Relaxed structures: R-3m RbHoO2(0001) on Pnma Tl2BeF4(100)

6 cells of RbHoO2(0001) on 1 of Tl2BeF4(100), with [1-100] along [010]; the film is strained by −1.5% and −4.0% in the plane and +1.4% along its normal. The learned potential PET-MAD placed the film on the substrate, for up to three pairs of terminations. DFT then relaxed up to 6 Å on each side of the interface, with the rest of the substrate held and the rest of the film rigid, and the same atoms of each slab alone.

The strained slab of R-3m RbHoO2(0001) alone (18 Ho, 36 O and 18 Rb atoms), relaxed in r2SCAN+rVV10:
72
Lattice="5.7316 0 0 0 10.1866 0 0 0 33.6" pbc="T T F"
Rb 4.238 2.974 7.238
Rb 2.049 6.262 7.248
Rb 2.044 9.885 7.248
O 3.041 8.073 9.026
O 3.103 1.31 9.079
O 3.104 4.649 9.078
O 0.283 6.365 9.117
O 0.282 9.781 9.118
O 0.189 2.979 9.161
Ho 1.169 1.296 10.249
Ho 1.169 4.663 10.248
Ho 4.061 6.379 10.186
Ho 4.06 9.767 10.186
Ho 1.176 8.073 10.294
Ho 4.033 2.98 10.379
O 4.98 1.259 11.439
O 4.981 4.701 11.439
O 2.151 6.366 11.419
O 4.963 8.073 11.391
O 2.151 9.78 11.42
O 2.105 2.98 11.47
Rb 3.059 1.283 13.535
Rb 0.193 2.981 13.535
Rb 3.059 4.678 13.535
Rb 0.193 6.376 13.535
Rb 3.059 8.074 13.535
Rb 0.193 9.772 13.535
O 1.157 1.284 15.646
O 4.022 2.981 15.646
O 1.157 4.679 15.646
O 4.022 6.377 15.646
O 1.157 8.075 15.646
O 4.022 9.772 15.646
Ho 4.97 1.283 16.818
Ho 2.104 2.981 16.818
Ho 4.97 4.679 16.818
Ho 2.104 6.377 16.818
Ho 4.97 8.074 16.818
Ho 2.104 9.772 16.818
O 3.05 1.283 17.991
O 0.185 2.981 17.991
O 3.05 4.679 17.991
O 0.185 6.377 17.991
O 3.05 8.074 17.991
O 0.185 9.772 17.991
Rb 1.148 1.283 20.1
Rb 4.014 2.981 20.1
Rb 1.148 4.678 20.1
Rb 4.014 6.376 20.1
Rb 1.148 8.074 20.1
Rb 4.014 9.772 20.1
O 4.983 1.281 22.207
O 2.05 2.979 22.159
O 4.983 4.677 22.207
O 2.05 6.375 22.159
O 4.983 8.072 22.207
O 2.05 9.771 22.159
Ho 3.037 1.281 23.324
Ho 3.037 4.676 23.324
Ho 3.037 8.072 23.324
Ho 0.155 2.979 23.461
Ho 0.155 6.375 23.461
Ho 0.155 9.77 23.461
O 3.921 2.98 24.497
O 3.921 6.375 24.497
O 3.921 9.771 24.497
O 1.166 1.282 24.594
O 1.166 4.677 24.594
O 1.166 8.073 24.594
Rb 2.167 2.979 26.456
Rb 2.167 6.375 26.456
Rb 2.167 9.771 26.456
